Relaxed structures from a DFT study of interstitial H in amorphous In-Ga-Zn oxide (In:Ga:Zn = 5:1:6)

They can include metastable forms and reference structures, such as a clean host or a free molecule. Learned potentials proposed many of the starting structures, and made any amorphous part.

A periodic cell (Ga6HIn30O90Zn36, charge +1), relaxed in r2SCAN:
163
Lattice="12.7547 0 0 0 12.7547 0 0 0 12.7547" pbc="T T T"
Zn 12.444 8.409 0.049
In 7.511 11.307 0.039
In 1.267 11.606 0.037
O 10.512 1.048 0.091
O 7.371 0.624 0.204
In 8.753 2.263 0.215
O 1.971 1.09 0.263
Zn 4.655 10.116 0.391
O 0.894 4.266 0.486
Zn 10.29 6.052 0.479
Zn 9.783 9.412 0.626
In 11.742 3.394 0.68
O 6.888 3.201 0.774
O 3.149 11.386 1.099
Zn 3.073 4.631 1.485
In 6.454 5.117 1.486
O 6.899 7.261 1.466
O 9.124 11.087 1.525
O 3.59 8.599 1.615
O 4.676 1.17 1.724
O 0.34 7.716 1.724
O 9.934 7.696 1.658
O 6.233 10.037 1.663
O 12.704 12.191 1.654
Zn 0.539 5.738 1.765
In 10.444 0.039 1.899
In 6.726 1.073 2.119
O 11.475 5.123 2.111
In 1.254 1.298 2.196
O 8.916 1.634 2.309
O 12.027 2.091 2.323
O 4.751 4.822 2.632
In 5.372 8.374 2.663
O 2.352 2.956 2.755
O 8.164 5.005 2.754
O 2.146 5.782 2.827
Zn 7.737 10.456 2.911
Ga 2.95 11.144 2.887
H 11.567 2.408 3.142
In 8.404 7.057 3.082
In 2.045 7.921 3.084
In 11.517 7.854 3.131
In 4.386 2.67 3.358
O 1.629 9.983 3.43
O 7.196 12.241 3.513
O 6.438 2.517 3.63
O 11.167 9.805 3.615
In 12.662 11.283 3.59
O 1.871 12.62 3.624
In 8.403 3.168 3.736
O 10.809 12.619 3.908
Ga 11.254 4.883 3.982
O 6.322 6.985 4.046
O 4.356 10.764 3.968
Zn 1.758 4.222 4.142
O 8.184 8.958 4.172
O 10.43 3.301 4.293
O 10.266 6.496 4.287
O 3.771 7.85 4.341
Zn 8.742 0.11 4.549
O 0.38 7.648 4.547
In 4.566 5.845 4.619
Zn 5.524 12.235 4.562
O 4.263 1.075 4.788
O 0.107 4.764 4.879
O 3.572 4.068 4.997
Zn 9.742 9.897 5.004
Ga 2.602 0.43 5.255
O 8.407 1.795 5.498
Zn 12.73 9.227 5.646
In 3.524 9.653 5.618
O 12.717 11.24 5.744
In 6.727 7.932 5.866
O 9.245 11.546 5.941
Zn 11.092 12.271 5.866
O 1.782 1.856 6.03
Zn 0.502 6.332 6.019
Zn 10.184 2.415 6.093
Zn 10.117 7.076 6.192
O 5.529 9.525 6.24
O 10.856 8.903 6.296
O 6.236 12.483 6.35
O 2.99 11.747 6.399
Zn 3.437 2.833 6.501
O 1.72 9.243 6.614
O 5.135 6.455 6.671
In 6.698 1.755 6.836
O 8.251 6.881 6.814
O 11.273 1.097 6.916
O 6.54 3.814 6.869
O 9.822 3.984 7.136
O 11.625 6.329 7.118
Zn 8.152 4.83 7.207
Zn 0.344 1.81 7.312
Zn 1.26 11.233 7.342
Zn 7.831 11.718 7.273
Zn 4.53 12.456 7.375
O 1.781 6.531 7.559
Zn 3.616 7.175 7.721
O 4.623 1.609 7.773
Ga 11.28 4.741 7.883
O 0.036 3.639 8.125
O 3.45 3.931 8.088
Zn 10.907 9.005 8.176
Zn 5.752 9.839 8.155
O 0.574 0.093 8.332
In 5.458 4.934 8.296
Zn 1.154 8.325 8.29
O 7.622 10.145 8.33
O 7.447 0.646 8.547
Zn 1.776 4.793 8.512
O 4.047 8.898 8.589
Zn 11.345 12.604 8.553
Zn 8.028 7.2 8.87
O 4.842 11.442 9.005
O 7.611 5.292 9.088
O 1.393 10.254 9.145
O 10.781 10.793 9.134
Ga 3.978 2.433 9.327
O 9.638 8.123 9.393
O 12.34 8.245 9.404
O 4.295 6.319 9.471
O 10.865 4.978 9.738
O 10.619 1.13 9.83
Zn 8.743 1.032 9.913
Zn 1.557 0.201 9.961
O 2.355 1.967 10.015
In 3.283 10.355 10.036
Zn 12.378 3.693 10.086
O 5.072 3.785 10.08
Zn 4.997 8.003 10.126
O 6.866 8.103 10.143
In 8.803 9.974 10.078
In 6.195 12.482 10.179
O 1.41 4.603 10.436
Zn 10.981 7.041 10.377
In 12.417 10.149 10.449
In 8.947 4.595 10.633
O 8.158 11.908 10.757
O 4.983 1.304 10.912
O 8.067 2.687 10.92
O 2.739 12.002 11.194
O 12.716 12.221 11.195
In 4.068 5.413 11.332
Ga 11.546 0.866 11.362
O 4.111 9.065 11.508
O 12.495 2.47 11.567
In 5.987 2.964 11.728
O 9.048 6.378 11.719
In 1.91 2.898 11.844
Zn 0.867 5.842 11.786
O 11.133 9.573 12.029
O 11.912 6.618 12.068
In 7.307 7.452 12.105
O 8.228 9.411 12.119
O 1.182 9.57 12.132
O 5.506 11.545 12.054
O 6.004 5.658 12.178
O 2.595 6.442 12.401
O 3.746 3.721 12.586
O 9.956 4.01 12.646
Zn 2.654 8.328 12.626
In 4.049 0.317 12.663

A periodic cell (Ga6HIn30O90Zn36, charge +1), relaxed in HSE06:
163
Lattice="12.7547 0 0 0 12.7547 0 0 0 12.7547" pbc="T T T"
Zn 12.46 8.414 0.049
In 7.53 11.326 0.024
In 1.277 11.605 0.036
O 10.49 1.011 0.09
O 7.398 0.638 0.208
In 8.773 2.275 0.222
O 1.982 1.097 0.262
Zn 4.663 10.138 0.399
O 0.899 4.285 0.479
Zn 10.308 6.069 0.469
Zn 9.781 9.414 0.612
O 6.908 3.227 0.734
In 11.762 3.42 0.684
O 3.151 11.394 1.108
Zn 3.071 4.605 1.495
In 6.455 5.112 1.484
O 6.915 7.251 1.467
O 9.108 11.087 1.516
O 3.578 8.579 1.632
O 12.718 12.193 1.649
O 4.697 1.189 1.698
O 0.334 7.719 1.737
O 9.942 7.701 1.662
O 6.212 10.003 1.677
Zn 0.543 5.75 1.766
In 10.42 0.028 1.889
In 6.732 1.077 2.104
O 11.481 5.125 2.111
In 1.264 1.287 2.185
O 8.918 1.642 2.305
O 12.057 2.113 2.304
O 4.756 4.819 2.627
In 5.367 8.331 2.631
O 2.362 2.938 2.752
O 8.14 5.014 2.775
O 2.152 5.785 2.823
Zn 7.71 10.448 2.901
Ga 2.937 11.142 2.891
H 11.591 2.404 3.119
In 8.408 7.059 3.071
In 2.035 7.923 3.094
In 11.517 7.859 3.134
In 4.395 2.668 3.35
O 1.61 9.985 3.404
O 7.18 12.245 3.495
O 6.444 2.53 3.584
O 11.183 9.8 3.628
In 12.657 11.286 3.572
O 1.87 12.628 3.62
In 8.401 3.169 3.724
O 10.806 12.614 3.876
Ga 11.253 4.885 3.977
O 6.293 6.985 4.035
O 4.325 10.785 3.994
Zn 1.763 4.216 4.13
O 8.182 8.943 4.156
O 10.411 3.317 4.293
O 10.27 6.5 4.275
O 3.748 7.843 4.353
O 0.376 7.651 4.548
Zn 8.71 0.113 4.552
In 4.543 5.847 4.605
Zn 5.517 12.251 4.562
O 4.262 1.088 4.775
O 0.109 4.768 4.861
O 3.579 4.07 4.987
Zn 9.736 9.882 5.003
Ga 2.609 0.435 5.245
O 8.384 1.802 5.493
Zn 12.723 9.242 5.629
In 3.523 9.653 5.615
O 12.713 11.25 5.72
Zn 11.086 12.282 5.832
In 6.695 7.888 5.86
O 9.237 11.544 5.921
O 1.794 1.853 6.031
Zn 0.487 6.331 6.022
Zn 10.165 2.418 6.092
Zn 10.11 7.076 6.185
O 10.85 8.9 6.306
O 5.512 9.477 6.256
O 2.994 11.762 6.397
O 6.236 12.492 6.354
Zn 3.441 2.841 6.502
O 1.722 9.263 6.606
O 5.129 6.421 6.662
O 8.233 6.886 6.816
O 11.263 1.09 6.905
In 6.71 1.746 6.872
O 6.546 3.792 6.916
O 11.607 6.308 7.112
O 9.813 3.973 7.153
Zn 8.149 4.833 7.23
Zn 0.338 1.802 7.293
Zn 1.263 11.242 7.33
Zn 7.83 11.705 7.268
Zn 4.529 12.464 7.382
O 1.78 6.536 7.571
Zn 3.629 7.148 7.737
O 4.629 1.613 7.783
Ga 11.271 4.729 7.887
O 0.021 3.628 8.124
O 3.453 3.928 8.102
Zn 10.898 9.025 8.186
Zn 5.736 9.829 8.159
O 0.578 0.096 8.332
In 5.462 4.918 8.311
Zn 1.174 8.344 8.292
O 7.605 10.159 8.357
Zn 1.769 4.79 8.518
O 7.447 0.642 8.562
O 4.032 8.881 8.616
Zn 11.358 12.619 8.567
Zn 8.024 7.204 8.886
O 4.835 11.436 9.011
O 7.617 5.294 9.106
O 1.398 10.268 9.157
O 10.78 10.801 9.152
Ga 3.98 2.437 9.329
O 9.633 8.133 9.407
O 12.345 8.268 9.394
O 4.319 6.295 9.484
O 10.858 4.974 9.739
Zn 8.748 1.028 9.926
O 10.627 1.123 9.853
Zn 1.557 0.202 9.971
O 2.378 1.958 10.039
In 3.279 10.355 10.043
Zn 12.362 3.668 10.085
O 5.088 3.769 10.094
Zn 4.982 7.996 10.146
In 8.797 9.978 10.079
O 6.853 8.091 10.163
In 6.191 12.463 10.175
O 1.375 4.574 10.428
Zn 11.009 7.048 10.354
In 12.419 10.155 10.454
In 8.956 4.601 10.64
O 8.146 11.904 10.754
O 5.005 1.287 10.918
O 8.094 2.696 10.924
O 2.749 11.998 11.202
O 12.725 12.221 11.204
In 4.094 5.404 11.348
Ga 11.55 0.857 11.384
O 4.12 9.095 11.516
O 12.492 2.462 11.591
In 6.025 2.923 11.705
O 9.03 6.359 11.739
In 1.906 2.903 11.843
Zn 0.88 5.842 11.765
O 11.152 9.588 12.042
O 11.923 6.63 12.056
In 7.314 7.453 12.11
O 8.222 9.421 12.112
O 1.187 9.581 12.137
O 5.529 11.567 12.075
O 5.988 5.701 12.206
O 2.603 6.47 12.328
O 3.725 3.73 12.578
O 9.98 3.998 12.648
Zn 2.672 8.339 12.628
In 4.049 0.32 12.661

A periodic cell (Ga6In30O90Zn36), relaxed in r2SCAN:
162
Lattice="12.7547 0 0 0 12.7547 0 0 0 12.7547" pbc="T T T"
Zn 12.453 8.417 0.048
In 7.584 11.399 0.035
In 1.291 11.601 0.024
O 7.319 0.715 0.174
In 8.771 2.312 0.21
O 2.015 1.069 0.255
Zn 4.711 10.118 0.378
O 0.925 4.302 0.486
Zn 10.28 6.062 0.459
Zn 9.804 9.484 0.639
O 6.898 3.27 0.739
In 11.775 3.417 0.746
O 3.18 11.363 1.088
Zn 3.062 4.611 1.482
In 6.437 5.171 1.455
O 6.908 7.311 1.469
O 9.144 11.147 1.531
O 9.95 7.721 1.626
O 3.594 8.583 1.628
O 12.724 12.091 1.634
O 4.706 1.175 1.716
O 0.366 7.726 1.721
O 6.232 10.059 1.68
Zn 0.554 5.748 1.783
In 10.596 0.265 1.927
In 6.755 1.1 2.127
In 1.199 1.315 2.162
O 12.016 1.982 2.157
O 11.486 5.143 2.152
O 8.923 1.723 2.312
O 4.75 4.82 2.617
O 2.359 2.949 2.731
O 8.153 5.038 2.704
In 5.381 8.409 2.683
O 2.163 5.78 2.843
Zn 7.778 10.481 2.877
Ga 2.957 11.151 2.877
In 8.417 7.079 3.062
In 11.528 7.827 3.111
In 2.057 7.919 3.094
In 4.378 2.66 3.341
O 1.66 9.979 3.467
O 7.201 12.259 3.504
O 6.425 2.535 3.636
In 12.664 11.258 3.577
O 1.874 12.63 3.594
O 11.204 9.759 3.662
In 8.361 3.224 3.76
O 10.781 12.553 3.91
Ga 11.242 4.87 4.005
O 6.315 6.976 4.039
O 4.365 10.764 3.962
Zn 1.752 4.19 4.128
O 8.178 8.97 4.159
O 10.261 6.536 4.264
O 3.777 7.852 4.355
Zn 8.77 0.089 4.53
O 10.173 3.587 4.638
In 4.549 5.836 4.591
O 0.389 7.617 4.551
Zn 5.534 12.236 4.551
O 4.264 1.069 4.779
O 0.11 4.726 4.87
O 3.569 4.054 4.991
Zn 9.743 9.883 5.003
Ga 2.596 0.431 5.229
O 8.371 1.741 5.506
Zn 12.72 9.212 5.624
In 3.515 9.658 5.607
O 12.718 11.231 5.735
In 6.701 7.899 5.865
O 9.252 11.527 5.949
Zn 11.099 12.275 5.857
O 1.784 1.85 6.026
Zn 0.475 6.291 6.021
Zn 10.077 2.407 6.221
Zn 10.093 7.071 6.167
O 5.521 9.504 6.248
O 10.855 8.88 6.31
O 2.98 11.746 6.38
O 6.217 12.465 6.354
Zn 3.434 2.83 6.503
O 1.714 9.236 6.606
O 5.113 6.435 6.661
In 6.683 1.744 6.833
O 8.238 6.859 6.817
O 11.268 1.093 6.909
O 6.539 3.808 6.871
O 11.552 6.206 7.056
Zn 8.153 4.825 7.238
Zn 0.337 1.808 7.301
Zn 1.254 11.228 7.327
Zn 7.831 11.723 7.261
Zn 4.514 12.447 7.368
O 9.708 3.794 7.52
O 1.752 6.513 7.563
Zn 3.597 7.157 7.717
O 4.615 1.602 7.77
Ga 11.233 4.677 7.931
O 3.444 3.923 8.098
O 0.023 3.614 8.153
Zn 10.896 9.019 8.18
Zn 5.752 9.82 8.16
O 0.583 0.087 8.318
In 5.452 4.925 8.298
Zn 1.154 8.328 8.279
O 7.615 10.173 8.349
O 7.45 0.652 8.544
Zn 1.758 4.773 8.522
Zn 11.352 12.611 8.548
O 4.036 8.878 8.591
Zn 8.016 7.218 8.882
O 4.838 11.429 8.995
O 7.569 5.327 9.105
O 1.394 10.251 9.136
O 10.785 10.802 9.135
Ga 3.981 2.422 9.335
O 9.631 8.134 9.397
O 12.336 8.245 9.385
O 4.281 6.306 9.465
O 10.648 1.158 9.804
O 10.899 5.019 9.787
Zn 8.768 1.065 9.892
Zn 1.556 0.199 9.959
O 2.352 1.964 10.014
In 3.282 10.34 10.031
Zn 12.368 3.677 10.123
O 5.087 3.771 10.091
Zn 4.989 7.979 10.132
O 6.856 8.148 10.139
In 8.809 9.994 10.086
In 6.211 12.461 10.154
O 1.403 4.587 10.445
Zn 10.988 7.059 10.386
In 12.425 10.154 10.445
In 8.954 4.609 10.605
O 8.183 11.944 10.745
O 4.977 1.278 10.878
O 8.083 2.708 10.903
O 2.755 11.991 11.178
O 12.726 12.228 11.185
In 4.069 5.398 11.332
Ga 11.529 0.86 11.365
O 4.132 9.074 11.512
O 12.489 2.454 11.602
In 6.004 2.895 11.721
O 9.022 6.384 11.712
Zn 0.867 5.844 11.787
In 1.906 2.882 11.853
O 11.132 9.554 12.003
O 11.916 6.631 12.079
In 7.31 7.507 12.109
O 8.238 9.459 12.122
O 1.194 9.565 12.116
O 5.555 11.555 12.05
O 5.964 5.769 12.182
O 2.597 6.46 12.367
O 3.749 3.708 12.58
O 10.005 4.026 12.637
Zn 2.677 8.336 12.637
In 4.072 0.302 12.664
O 10.339 0.887 12.725

A periodic cell (Ga6In30O90Zn36), relaxed in HSE06:
162
Lattice="12.7547 0 0 0 12.7547 0 0 0 12.7547" pbc="T T T"
Zn 12.465 8.418 0.049
In 7.633 11.451 0.003
In 1.303 11.597 0.027
O 7.337 0.764 0.158
In 8.796 2.342 0.216
O 2.027 1.072 0.253
Zn 10.294 6.08 0.444
Zn 4.738 10.147 0.382
O 0.926 4.318 0.481
Zn 9.796 9.489 0.626
O 6.93 3.33 0.673
In 11.796 3.434 0.751
O 3.187 11.367 1.098
In 6.43 5.18 1.45
Zn 3.055 4.584 1.499
O 6.929 7.309 1.475
O 9.111 11.146 1.514
O 9.957 7.725 1.63
O 12.74 12.096 1.634
O 4.732 1.199 1.679
O 0.352 7.724 1.735
O 3.565 8.542 1.658
O 6.183 10.015 1.721
Zn 0.555 5.756 1.786
In 10.617 0.309 1.93
In 6.764 1.1 2.11
O 12.047 1.985 2.133
In 1.218 1.303 2.153
O 11.495 5.135 2.159
O 8.927 1.741 2.299
O 4.752 4.821 2.614
O 2.369 2.931 2.737
O 8.121 5.052 2.728
In 5.362 8.353 2.658
O 2.161 5.775 2.848
Zn 7.742 10.468 2.852
Ga 2.942 11.142 2.882
In 8.42 7.084 3.052
In 11.524 7.829 3.116
In 2.04 7.913 3.112
In 4.389 2.658 3.332
O 1.633 9.977 3.436
O 7.182 12.265 3.48
O 6.433 2.55 3.578
In 12.656 11.255 3.56
O 1.876 12.633 3.59
In 8.358 3.231 3.743
O 11.215 9.753 3.673
O 10.767 12.546 3.88
Ga 11.244 4.868 4.006
O 6.278 6.974 4.035
O 4.325 10.783 3.998
Zn 1.754 4.178 4.13
O 8.177 8.956 4.138
O 10.265 6.534 4.256
O 3.744 7.84 4.38
Zn 8.741 0.088 4.524
Zn 5.527 12.245 4.549
O 10.171 3.575 4.606
In 4.521 5.835 4.584
O 0.379 7.618 4.556
O 4.266 1.081 4.763
O 0.109 4.726 4.867
O 3.578 4.051 4.986
Zn 9.732 9.868 4.998
Ga 2.606 0.433 5.218
O 8.35 1.747 5.496
Zn 12.708 9.226 5.609
In 3.514 9.654 5.614
O 12.713 11.242 5.711
Zn 11.091 12.282 5.825
In 6.663 7.85 5.866
O 9.242 11.525 5.928
O 1.797 1.846 6.025
Zn 0.463 6.291 6.028
Zn 10.066 2.405 6.202
Zn 10.087 7.073 6.162
O 10.845 8.881 6.317
O 5.503 9.452 6.277
O 2.983 11.761 6.382
O 6.216 12.469 6.355
Zn 3.441 2.833 6.507
O 1.711 9.258 6.602
O 5.109 6.398 6.66
O 8.221 6.864 6.817
O 11.259 1.085 6.898
In 6.696 1.732 6.861
O 6.542 3.783 6.917
O 11.54 6.203 7.058
Zn 7.828 11.707 7.25
Zn 0.331 1.8 7.28
Zn 8.148 4.823 7.256
Zn 1.256 11.238 7.316
Zn 4.516 12.449 7.377
O 9.714 3.802 7.488
O 1.755 6.516 7.576
Zn 3.613 7.124 7.741
O 4.623 1.601 7.78
Ga 11.231 4.672 7.926
O 0.01 3.607 8.145
O 3.451 3.913 8.115
Zn 10.892 9.035 8.187
Zn 5.738 9.799 8.179
O 0.589 0.091 8.321
In 5.459 4.903 8.321
Zn 1.176 8.343 8.283
O 7.595 10.199 8.387
Zn 1.757 4.767 8.53
O 7.451 0.649 8.553
O 4.018 8.854 8.63
Zn 11.368 12.623 8.559
Zn 8.011 7.221 8.897
O 4.829 11.417 9.002
O 7.579 5.326 9.118
O 1.398 10.265 9.151
O 10.787 10.807 9.151
Ga 3.989 2.418 9.342
O 9.628 8.141 9.408
O 12.343 8.269 9.376
O 4.308 6.275 9.481
O 10.661 1.151 9.823
O 10.887 5.013 9.779
Zn 8.779 1.068 9.892
Zn 1.558 0.198 9.97
O 2.377 1.952 10.04
In 3.277 10.335 10.043
O 5.106 3.749 10.115
Zn 12.35 3.652 10.115
O 6.84 8.139 10.147
In 8.814 9.998 10.085
In 6.215 12.433 10.139
Zn 4.97 7.962 10.169
O 1.366 4.558 10.437
Zn 11.019 7.063 10.355
In 12.426 10.159 10.454
In 8.96 4.624 10.612
O 8.187 11.952 10.733
O 4.999 1.251 10.871
O 8.125 2.719 10.896
O 2.767 11.984 11.19
O 12.735 12.227 11.199
Ga 11.536 0.856 11.384
In 4.088 5.383 11.353
O 4.144 9.108 11.529
O 12.49 2.448 11.616
In 6.063 2.827 11.691
O 8.991 6.366 11.736
Zn 0.874 5.843 11.763
In 1.899 2.887 11.852
O 11.148 9.57 12.016
O 11.922 6.642 12.061
In 7.311 7.524 12.113
O 8.229 9.478 12.106
O 1.197 9.576 12.124
O 5.598 11.584 12.075
O 5.919 5.858 12.221
O 2.594 6.494 12.279
O 3.715 3.72 12.581
O 10.036 4.026 12.639
Zn 2.696 8.347 12.647
In 4.073 0.303 12.659
O 10.333 0.88 12.732

A periodic cell (Ga6HIn30O90Zn36, charge +1), relaxed in r2SCAN:
163
Lattice="12.7547 0 0 0 12.7547 0 0 0 12.7547" pbc="T T T"
In 4.087 0.319 0.006
Zn 12.455 8.419 0.026
In 1.321 11.598 0.029
In 7.563 11.309 0.111
O 2.042 1.083 0.276
In 8.683 2.26 0.304
O 7.299 0.601 0.354
O 0.895 4.31 0.443
Zn 4.667 10.065 0.392
Zn 10.264 6.025 0.474
Zn 9.822 9.431 0.596
In 11.758 3.4 0.717
O 6.816 3.201 0.839
O 3.192 11.371 1.109
Zn 3.063 4.764 1.378
In 6.436 5.163 1.439
O 6.895 7.284 1.438
O 9.235 11.1 1.519
O 9.937 7.706 1.636
O 3.632 8.592 1.56
Zn 0.485 5.807 1.693
O 0.33 7.798 1.727
O 6.305 10.062 1.699
O 0.043 12.105 1.681
In 10.628 0.233 1.923
O 4.665 1.109 1.906
O 12.008 1.972 2.136
O 11.453 5.138 2.121
In 1.205 1.341 2.184
In 6.706 0.939 2.303
O 8.873 1.639 2.397
O 4.747 4.848 2.605
O 2.325 3.02 2.682
O 8.132 5.022 2.711
O 2.127 5.878 2.703
In 5.389 8.432 2.67
Zn 7.946 10.393 2.849
Ga 3.019 11.255 2.908
In 8.414 7.065 3.061
In 11.512 7.856 3.134
In 2.049 7.985 3.05
In 4.32 2.767 3.283
O 1.736 10.049 3.513
In 12.698 11.255 3.6
O 7.306 12.105 3.614
O 2.044 12.74 3.631
In 8.387 3.222 3.732
O 11.214 9.785 3.708
O 6.375 2.495 3.796
O 4.408 10.693 3.935
O 10.848 12.571 3.919
Zn 1.693 4.349 3.973
Ga 11.219 4.879 3.984
O 6.336 7.031 4.028
O 8.228 8.956 4.214
O 10.249 6.544 4.262
O 3.771 7.892 4.321
Zn 8.884 0.116 4.522
O 0.408 7.661 4.543
O 10.176 3.592 4.65
In 4.582 5.917 4.597
O 0.089 4.787 4.827
Zn 5.962 11.375 4.834
O 3.424 4.285 4.93
O 4.186 1.585 5.13
Zn 9.77 9.911 5.077
Ga 2.646 0.519 5.311
O 8.341 1.752 5.45
Zn 12.721 9.226 5.647
In 3.474 9.666 5.582
O 0.007 11.254 5.745
In 6.232 1.906 5.948
In 6.758 7.942 5.864
Zn 11.156 12.303 5.878
Zn 0.47 6.314 6.003
O 9.292 11.57 5.993
O 1.648 1.842 6.057
O 5.624 9.67 6.09
Zn 10.1 7.063 6.176
Zn 10.005 2.407 6.253
Zn 3.186 3.012 6.349
O 10.875 8.874 6.337
O 6.235 12.538 6.328
O 3.056 11.802 6.398
O 5.147 6.534 6.643
O 1.722 9.261 6.623
O 6.463 3.886 6.66
O 8.246 6.846 6.814
O 11.196 1.096 6.966
O 11.567 6.22 7.069
Zn 8.116 4.756 7.174
Zn 1.282 11.26 7.341
Zn 7.862 11.863 7.277
Zn 0.257 1.801 7.362
Zn 4.567 12.531 7.43
O 9.703 3.817 7.525
O 1.758 6.524 7.548
Zn 3.59 7.184 7.674
Ga 11.225 4.696 7.944
O 4.958 1.577 7.974
O 3.437 3.879 8.014
Zn 5.783 9.89 8.094
O 0.018 3.633 8.163
In 5.45 4.901 8.224
Zn 10.89 8.998 8.207
Zn 1.13 8.317 8.281
O 7.628 10.254 8.309
O 0.543 0.071 8.359
H 6.761 1.255 8.419
Zn 1.76 4.777 8.491
O 4.106 8.921 8.475
Zn 11.296 12.591 8.577
O 7.417 0.594 8.726
Zn 8.036 7.13 8.87
O 4.853 11.433 9.019
O 7.558 5.243 9.07
O 1.401 10.236 9.13
O 10.754 10.783 9.158
Ga 3.987 2.428 9.275
O 4.289 6.316 9.392
O 9.613 8.106 9.396
O 12.334 8.234 9.407
O 10.898 5 9.81
O 10.596 1.12 9.851
Zn 1.562 0.195 9.976
O 2.383 1.955 9.996
O 5.045 3.787 10.049
Zn 5.023 7.997 10.034
In 3.287 10.336 10.008
Zn 8.742 0.99 10.147
Zn 12.393 3.684 10.125
O 6.89 8.119 10.105
In 8.763 9.961 10.077
In 6.12 12.421 10.318
O 1.463 4.59 10.422
Zn 10.96 7.058 10.421
In 12.426 10.161 10.438
In 8.954 4.543 10.609
O 8.129 11.901 10.823
O 8.018 2.676 10.988
O 4.997 1.294 11.052
In 4.045 5.41 11.25
O 2.769 11.983 11.182
O 12.724 12.219 11.223
Ga 11.527 0.854 11.387
O 4.134 9.031 11.443
O 12.506 2.439 11.582
O 9.034 6.34 11.698
In 1.928 2.871 11.848
In 5.939 3.022 11.759
Zn 0.864 5.828 11.751
O 11.123 9.511 11.956
O 5.985 5.659 12.128
O 11.922 6.611 12.1
In 7.313 7.454 12.077
O 8.228 9.405 12.122
O 1.203 9.563 12.113
O 5.515 11.505 12.143
O 2.61 6.428 12.378
O 3.763 3.738 12.564
Zn 2.674 8.316 12.577
O 10.318 0.899 12.744
O 9.943 3.967 12.67

A periodic cell (Ga6HIn30O90Zn36, charge +1), relaxed in HSE06:
163
Lattice="12.7547 0 0 0 12.7547 0 0 0 12.7547" pbc="T T T"
In 4.087 0.325 0.017
O 10.324 0.895 0.002
Zn 12.467 8.418 0.025
In 1.327 11.599 0.029
In 7.582 11.324 0.102
O 2.054 1.096 0.276
In 8.698 2.268 0.3
O 7.333 0.609 0.364
O 0.904 4.314 0.435
Zn 4.67 10.086 0.41
Zn 10.284 6.029 0.465
Zn 9.814 9.429 0.587
In 11.777 3.408 0.715
O 6.836 3.218 0.809
O 3.189 11.387 1.121
Zn 3.057 4.707 1.402
In 6.436 5.153 1.443
O 6.913 7.264 1.436
O 9.206 11.082 1.514
O 9.942 7.701 1.642
O 3.621 8.579 1.57
Zn 0.493 5.815 1.681
O 0.321 7.795 1.737
O 6.273 10.024 1.72
O 0.056 12.115 1.683
In 10.642 0.278 1.93
O 4.692 1.137 1.89
O 12.042 1.979 2.12
O 11.467 5.131 2.117
In 1.227 1.34 2.177
In 6.719 0.947 2.293
O 8.88 1.66 2.387
O 4.756 4.834 2.609
In 5.385 8.373 2.629
O 2.346 3.013 2.685
O 8.105 5.022 2.738
O 2.134 5.881 2.691
Zn 7.913 10.378 2.837
Ga 2.989 11.256 2.915
In 8.42 7.057 3.052
In 11.511 7.853 3.136
In 2.04 7.985 3.054
In 4.338 2.762 3.289
O 1.698 10.051 3.469
O 2.055 0.006 3.63
In 12.672 11.245 3.579
O 7.283 12.104 3.597
In 8.393 3.219 3.727
O 11.213 9.77 3.715
O 6.387 2.487 3.792
O 10.827 12.558 3.894
Zn 1.703 4.355 3.969
Ga 11.226 4.876 3.976
O 6.309 7.027 4.017
O 4.354 10.735 3.982
O 8.22 8.932 4.204
O 10.256 6.539 4.251
O 3.753 7.894 4.324
Zn 8.856 0.1 4.52
O 0.405 7.665 4.542
O 10.185 3.579 4.617
In 4.564 5.927 4.596
O 0.094 4.795 4.815
Zn 5.934 11.398 4.827
O 3.429 4.297 4.929
O 4.203 1.597 5.133
Zn 9.759 9.891 5.079
Ga 2.663 0.526 5.309
O 8.341 1.752 5.437
Zn 12.715 9.239 5.632
In 3.477 9.662 5.591
O 0.001 11.263 5.716
In 6.74 7.925 5.844
In 6.246 1.907 5.948
Zn 11.146 12.306 5.853
Zn 0.457 6.318 6.006
O 9.282 11.562 5.982
O 1.669 1.846 6.058
O 5.615 9.646 6.097
Zn 10.009 2.406 6.236
Zn 10.097 7.063 6.169
Zn 3.199 3.024 6.345
O 10.872 8.872 6.346
O 6.238 12.544 6.328
O 3.057 11.825 6.411
O 5.149 6.519 6.636
O 1.724 9.284 6.616
O 6.463 3.865 6.69
O 8.23 6.861 6.807
O 11.194 1.085 6.956
O 11.556 6.214 7.069
Zn 8.11 4.76 7.185
Zn 0.257 1.794 7.339
Zn 1.283 11.27 7.329
Zn 7.856 11.849 7.282
Zn 4.575 12.536 7.444
O 9.708 3.826 7.489
O 1.761 6.535 7.559
Zn 3.608 7.16 7.695
Ga 11.22 4.691 7.939
O 4.963 1.578 7.988
O 3.441 3.883 8.021
Zn 5.771 9.887 8.096
O 0.005 3.627 8.152
In 5.461 4.889 8.239
Zn 10.879 9.017 8.217
Zn 1.144 8.334 8.285
O 7.618 10.253 8.329
O 0.547 0.074 8.361
H 6.723 1.232 8.433
Zn 1.753 4.779 8.495
O 4.096 8.91 8.5
Zn 11.31 12.603 8.591
O 7.389 0.588 8.742
Zn 8.029 7.141 8.871
O 4.85 11.428 9.035
O 7.567 5.245 9.074
O 1.403 10.244 9.142
O 10.754 10.79 9.175
Ga 3.986 2.442 9.268
O 4.319 6.297 9.406
O 9.607 8.116 9.409
O 12.336 8.255 9.402
O 10.881 4.988 9.8
O 10.589 1.108 9.871
Zn 1.562 0.198 9.986
O 2.407 1.946 10.012
In 3.28 10.341 10.015
Zn 8.73 0.993 10.139
Zn 12.377 3.664 10.114
O 5.058 3.776 10.059
Zn 5.012 7.999 10.055
O 6.88 8.101 10.121
In 8.755 9.962 10.079
In 6.109 12.408 10.334
O 1.427 4.56 10.41
Zn 10.979 7.061 10.401
In 12.423 10.165 10.446
In 8.954 4.549 10.613
O 8.114 11.895 10.821
O 8.035 2.689 10.991
O 5.018 1.281 11.082
O 2.772 11.98 11.194
O 12.727 12.219 11.232
In 4.075 5.411 11.268
Ga 11.529 0.85 11.4
O 4.14 9.066 11.45
O 12.507 2.433 11.587
In 5.957 3.001 11.749
Zn 0.877 5.825 11.728
O 9.021 6.318 11.714
In 1.928 2.877 11.838
O 11.138 9.521 11.971
O 11.933 6.615 12.085
In 7.324 7.448 12.077
O 8.217 9.409 12.112
O 1.202 9.576 12.12
O 5.981 5.681 12.151
O 5.535 11.528 12.176
O 2.611 6.457 12.299
O 3.751 3.746 12.552
Zn 2.687 8.329 12.573
O 9.966 3.953 12.674
